Relaxed structures: Fm-3m CaS(100) on I4/mmm Sr3Ti2O7(001)

5 cells of CaS(100) on 5 of Sr3Ti2O7(001), with [03-1] along [2-10]; the film is strained by −3.1% and −3.1% in the plane and +1.2% along its normal. The learned potential PET-MAD placed the film on the substrate, for up to three pairs of terminations. DFT then relaxed up to 6 Å on each side of the interface, with the rest of the substrate held and the rest of the film rigid, and the same atoms of each slab alone.

The interface (35 Ca, 70 O, 35 S, 30 Sr and 20 Ti atoms), relaxed in r2SCAN+rVV10:
190
Lattice="3.896 7.7921 0 -7.7921 3.896 0 0 0 51.84" pbc="T T F"
O -3.9 3.893 6.812
O -0.004 3.893 6.812
O -3.9 7.789 6.812
O -0.004 7.789 6.812
O 3.892 7.789 6.812
Sr -1.94 1.952 7.012
Sr -5.836 5.848 7.012
Sr -1.94 5.848 7.012
Sr 1.956 5.848 7.012
Sr -1.94 9.744 7.012
Ti -7.787 3.898 8.721
Ti -3.891 3.898 8.721
Ti 0.005 3.898 8.721
Ti -3.891 7.794 8.721
Ti 0.005 7.794 8.721
O -0.001 1.946 8.76
O -5.845 3.894 8.76
O -1.949 3.894 8.76
O 1.947 3.894 8.76
O -3.897 5.842 8.76
O -0.001 5.842 8.76
O -1.949 7.79 8.76
O 1.947 7.79 8.76
O -3.897 9.738 8.76
O -0.001 9.738 8.76
Sr -1.943 1.949 10.743
O -3.898 3.894 10.728
O -0.002 3.894 10.728
Sr -5.839 5.845 10.743
Sr -1.943 5.845 10.743
Sr 1.953 5.845 10.743
O -3.898 7.79 10.728
O -0.002 7.79 10.728
O 3.894 7.79 10.728
Sr -1.943 9.741 10.743
Ti 0 0 12.697
O -3.896 1.948 12.668
O 0 1.948 12.668
O -5.844 3.896 12.668
Ti -3.896 3.896 12.697
O -1.948 3.896 12.668
Ti 0 3.896 12.697
O 1.948 3.896 12.668
O -3.896 5.844 12.668
O 0 5.844 12.668
Ti -3.896 7.792 12.697
O -1.948 7.792 12.668
Ti 0 7.792 12.697
O 1.948 7.792 12.668
O -3.896 9.74 12.668
Sr -1.948 1.948 14.466
Sr -5.844 5.844 14.466
Sr -1.948 5.844 14.466
Sr 1.948 5.844 14.466
Sr -1.948 9.74 14.466
O 0 0 14.654
O -3.896 3.896 14.654
O 0 3.896 14.654
O -3.896 7.792 14.654
O 0 7.792 14.654
O -1.948 1.948 16.941
O -5.844 5.844 16.941
O -1.948 5.844 16.941
O 1.948 5.844 16.941
O -1.948 9.74 16.941
Sr 0 0 17.129
Sr -3.896 3.896 17.129
Sr 0 3.896 17.129
Sr -3.896 7.792 17.129
Sr 0 7.792 17.129
O -3.896 1.948 18.927
Ti -1.948 1.948 18.898
O 0 1.948 18.927
O -5.844 3.896 18.927
O -1.948 3.896 18.927
O 1.948 3.896 18.927
Ti -5.844 5.844 18.898
O -3.896 5.844 18.927
Ti -1.948 5.844 18.898
O 0 5.844 18.927
Ti 1.948 5.844 18.898
O -1.948 7.792 18.927
O 1.948 7.792 18.927
O -3.896 9.74 18.927
Ti -1.948 9.74 18.898
O -1.927 1.919 20.856
Sr -7.768 3.925 20.863
Sr -3.898 3.897 20.859
Sr -0.026 3.869 20.862
O 1.953 5.844 20.935
O -5.863 5.869 20.858
O -1.923 5.865 20.855
Sr -3.869 7.768 20.863
Sr -0.028 7.818 20.862
O -1.977 9.721 20.86
O -3.879 1.94 22.762
O 0.001 1.948 22.814
O -5.852 3.878 22.773
O -1.94 3.913 22.756
Ti 1.945 5.846 22.822
O -3.914 5.851 22.766
O -1.951 7.791 22.814
Ti -1.957 1.983 22.878
O 1.954 3.908 22.923
Ti -5.84 5.816 22.882
Ti -1.981 5.838 22.877
O 0.012 5.84 22.912
O 1.945 7.782 22.92
O -3.907 9.746 22.932
Ti -1.918 9.747 22.883
Sr -3.9 3.899 24.648
Sr 0.06 3.879 24.598
Sr -0.022 7.728 24.597
Sr 3.826 7.817 24.599
Sr -3.876 7.857 24.6
O -2.091 5.849 24.749
O -1.931 2.106 24.751
O -5.859 5.698 24.756
O -1.787 9.713 24.759
O 1.933 5.851 25.019
Ca 1.912 5.864 27.312
S 1.496 3.163 27.759
S -3.936 3.921 27.797
S -0.796 6.28 27.76
S 2.317 8.569 27.758
S -3.182 9.354 27.757
Ca -1.233 3.498 27.937
Ca -6.641 4.344 27.946
Ca -0.466 9.008 27.929
Ca -3.517 6.624 27.953
Ca 1.521 3.184 30.659
S -1.219 3.517 30.694
Ca -3.937 3.918 30.719
S -6.656 4.324 30.696
S 1.907 5.868 30.706
Ca -0.777 6.253 30.655
S -3.534 6.638 30.699
Ca 2.289 8.553 30.654
S -0.446 8.994 30.691
Ca -3.2 9.38 30.657
S -1.6 0.804 33.549
S 1.517 3.141 33.549
Ca -1.211 3.531 33.549
S -3.938 3.92 33.549
Ca -6.665 4.31 33.549
Ca 1.906 5.868 33.549
S -0.821 6.258 33.549
Ca -3.548 6.648 33.549
Ca -0.431 8.985 33.549
S -3.159 9.375 33.549
Ca -1.6 0.804 36.425
Ca 1.517 3.141 36.425
S -1.211 3.531 36.425
Ca -3.938 3.92 36.425
S -6.665 4.31 36.425
S 1.906 5.868 36.425
Ca -0.821 6.258 36.425
S -3.548 6.648 36.425
S -0.431 8.985 36.425
Ca -3.159 9.375 36.425
S -1.6 0.804 39.301
S 1.517 3.141 39.301
Ca -1.211 3.531 39.301
S -3.938 3.92 39.301
Ca -6.665 4.31 39.301
Ca 1.906 5.868 39.301
S -0.821 6.258 39.301
Ca -3.548 6.648 39.301
Ca -0.431 8.985 39.301
S -3.159 9.375 39.301
Ca -1.595 0.804 42.183
Ca 1.522 3.142 42.183
S -1.206 3.532 42.151
Ca -3.932 3.921 42.183
S -6.66 4.311 42.151
S 1.911 5.869 42.151
Ca -0.815 6.259 42.183
S -3.544 6.648 42.151
S -0.427 8.986 42.151
Ca -3.153 9.376 42.183
Ca -1.205 3.529 44.978
Ca -6.66 4.309 44.978
Ca 1.912 5.867 44.978
Ca -3.543 6.646 44.978
Ca -0.426 8.984 44.978
S -1.595 0.803 45.064
S 1.522 3.141 45.064
S -3.932 3.92 45.064
S -0.815 6.258 45.064
S -3.153 9.374 45.064

The strained slab of Fm-3m CaS(100) alone (35 Ca and 35 S atoms), relaxed in r2SCAN+rVV10:
70
Lattice="3.896 7.7921 0 -7.7921 3.896 0 0 0 30.72" pbc="T T F"
S -1.599 0.804 6.72
S 1.517 3.142 6.719
S -3.937 3.921 6.719
S -0.82 6.259 6.72
S -3.158 9.376 6.72
Ca -1.21 3.531 6.816
Ca -6.664 4.311 6.816
Ca 1.907 5.869 6.816
Ca -3.548 6.648 6.816
Ca -0.431 8.986 6.816
Ca -1.601 0.805 9.603
Ca 1.516 3.142 9.603
S -1.211 3.532 9.625
Ca -3.939 3.922 9.603
S -6.666 4.311 9.625
S 1.905 5.87 9.625
Ca -0.822 6.259 9.604
S -3.549 6.649 9.625
S -0.432 8.986 9.625
Ca -3.159 9.376 9.603
S -1.603 0.806 12.481
S 1.514 3.144 12.481
Ca -1.213 3.533 12.481
S -3.94 3.923 12.481
Ca -6.667 4.312 12.481
Ca 1.904 5.871 12.481
S -0.823 6.26 12.481
Ca -3.551 6.65 12.481
Ca -0.434 8.988 12.481
S -3.161 9.377 12.481
Ca -1.603 0.806 15.357
Ca 1.514 3.144 15.357
S -1.213 3.533 15.357
Ca -3.94 3.923 15.357
S -6.667 4.312 15.357
S 1.904 5.871 15.357
Ca -0.823 6.26 15.357
S -3.551 6.65 15.357
S -0.434 8.988 15.357
Ca -3.161 9.377 15.357
S -1.603 0.806 18.233
S 1.514 3.144 18.233
Ca -1.213 3.533 18.233
S -3.94 3.923 18.233
Ca -6.667 4.312 18.233
Ca 1.904 5.871 18.233
S -0.823 6.26 18.233
Ca -3.551 6.65 18.233
Ca -0.434 8.988 18.233
S -3.161 9.377 18.233
Ca -1.597 0.807 21.116
Ca 1.52 3.144 21.116
S -1.208 3.534 21.084
Ca -3.934 3.924 21.116
S -6.663 4.313 21.084
S 1.908 5.872 21.084
Ca -0.818 6.261 21.116
S -3.546 6.651 21.084
S -0.429 8.988 21.084
Ca -3.155 9.378 21.116
Ca -1.208 3.532 23.91
Ca -6.662 4.311 23.91
Ca 1.909 5.869 23.91
Ca -3.545 6.649 23.91
Ca -0.428 8.986 23.91
S -1.597 0.806 23.997
S 1.52 3.143 23.997
S -3.935 3.922 23.997
S -0.818 6.26 23.997
S -3.155 9.377 23.997
